Relaxed structures: Cd5OS4

In Cd5OS4, every S atom was replaced by Se or Te. Each began in the structure of Cd5OS4, and the atoms and the lattice relaxed within its symmetry.

Cd5OS4 (I-4m2), relaxed in r2SCAN (VASP):
{"group": "I-4m2", "cell": {"a": 4.1, "c": 27.726}, "sites": [["Cd", "2a", 0, 0, 0], ["Cd", "4e", 0, 0, 0.2161], ["Cd", "4e", 0, 0, 0.3915], ["O", "2c", 0, 0.5, 0.25], ["S", "4f", 0, 0.5, 0.0542], ["S", "4f", 0, 0.5, 0.6624]]}

Cd5OS4 (I-4m2), relaxed in PBEsol (VASP):
{"group": "I-4m2", "cell": {"a": 4.061, "c": 27.63}, "sites": [["Cd", "2a", 0, 0, 0], ["Cd", "4e", 0, 0, 0.2152], ["Cd", "4e", 0, 0, 0.3919], ["O", "2c", 0, 0.5, 0.25], ["S", "4f", 0, 0.5, 0.054], ["S", "4f", 0, 0.5, 0.6617]]}

Cd5OS4 (I-4m2), relaxed in LDA (SIESTA):
{"group": "I-4m2", "cell": {"a": 4.026, "c": 27.118}, "sites": [["Cd", "2a", 0, 0, 0], ["Cd", "4e", 0, 0, 0.2159], ["Cd", "4e", 0, 0, 0.3915], ["O", "2c", 0, 0.5, 0.25], ["S", "4f", 0, 0.5, 0.0542], ["S", "4f", 0, 0.5, 0.6623]]}

Cd5OSe4 (I-4m2), relaxed in r2SCAN (VASP):
{"group": "I-4m2", "cell": {"a": 4.258, "c": 28.397}, "sites": [["Cd", "2a", 0, 0, 0], ["Cd", "4e", 0, 0, 0.2216], ["Cd", "4e", 0, 0, 0.3888], ["O", "2c", 0, 0.5, 0.25], ["Se", "4f", 0, 0.5, 0.0556], ["Se", "4f", 0, 0.5, 0.6663]]}

Cd5OSe4 (I-4m2), relaxed in PBEsol (VASP):
{"group": "I-4m2", "cell": {"a": 4.225, "c": 28.264}, "sites": [["Cd", "2a", 0, 0, 0], ["Cd", "4e", 0, 0, 0.2209], ["Cd", "4e", 0, 0, 0.3892], ["O", "2c", 0, 0.5, 0.25], ["Se", "4f", 0, 0.5, 0.0554], ["Se", "4f", 0, 0.5, 0.6658]]}

Cd5OSe4 (I-4m2), relaxed in LDA (SIESTA):
{"group": "I-4m2", "cell": {"a": 4.193, "c": 27.754}, "sites": [["Cd", "2a", 0, 0, 0], ["Cd", "4e", 0, 0, 0.2224], ["Cd", "4e", 0, 0, 0.3885], ["O", "2c", 0, 0.5, 0.25], ["Se", "4f", 0, 0.5, 0.0557], ["Se", "4f", 0, 0.5, 0.6668]]}

Cd5OTe4 (I-4m2), relaxed in r2SCAN (VASP):
{"group": "I-4m2", "cell": {"a": 4.489, "c": 29.94}, "sites": [["Cd", "2a", 0, 0, 0], ["Cd", "4e", 0, 0, 0.229], ["Cd", "4e", 0, 0, 0.3858], ["O", "2c", 0, 0.5, 0.25], ["Te", "4f", 0, 0.5, 0.0571], ["Te", "4f", 0, 0.5, 0.671]]}

Cd5OTe4 (I-4m2), relaxed in PBEsol (VASP):
{"group": "I-4m2", "cell": {"a": 4.457, "c": 29.556}, "sites": [["Cd", "2a", 0, 0, 0], ["Cd", "4e", 0, 0, 0.2288], ["Cd", "4e", 0, 0, 0.3859], ["O", "2c", 0, 0.5, 0.25], ["Te", "4f", 0, 0.5, 0.0571], ["Te", "4f", 0, 0.5, 0.6709]]}

Cd5OSe4 (I-4m2), held on the lattice of Cd5OS4, relaxed in r2SCAN (VASP):
{"group": "I-4m2", "cell": {"a": 4.1, "c": 27.725}, "sites": [["Cd", "2a", 0, 0, 0], ["Cd", "4e", 0, 0, 0.2219], ["Cd", "4e", 0, 0, 0.389], ["O", "2c", 0, 0.5, 0.25], ["Se", "4f", 0, 0.5, 0.0555], ["Se", "4f", 0, 0.5, 0.6662]]}

Cd5OSe4 (I-4m2), held on the lattice of Cd5OS4, relaxed in PBEsol (VASP):
{"group": "I-4m2", "cell": {"a": 4.061, "c": 27.631}, "sites": [["Cd", "2a", 0, 0, 0], ["Cd", "4e", 0, 0, 0.2212], ["Cd", "4e", 0, 0, 0.3893], ["O", "2c", 0, 0.5, 0.25], ["Se", "4f", 0, 0.5, 0.0553], ["Se", "4f", 0, 0.5, 0.6657]]}
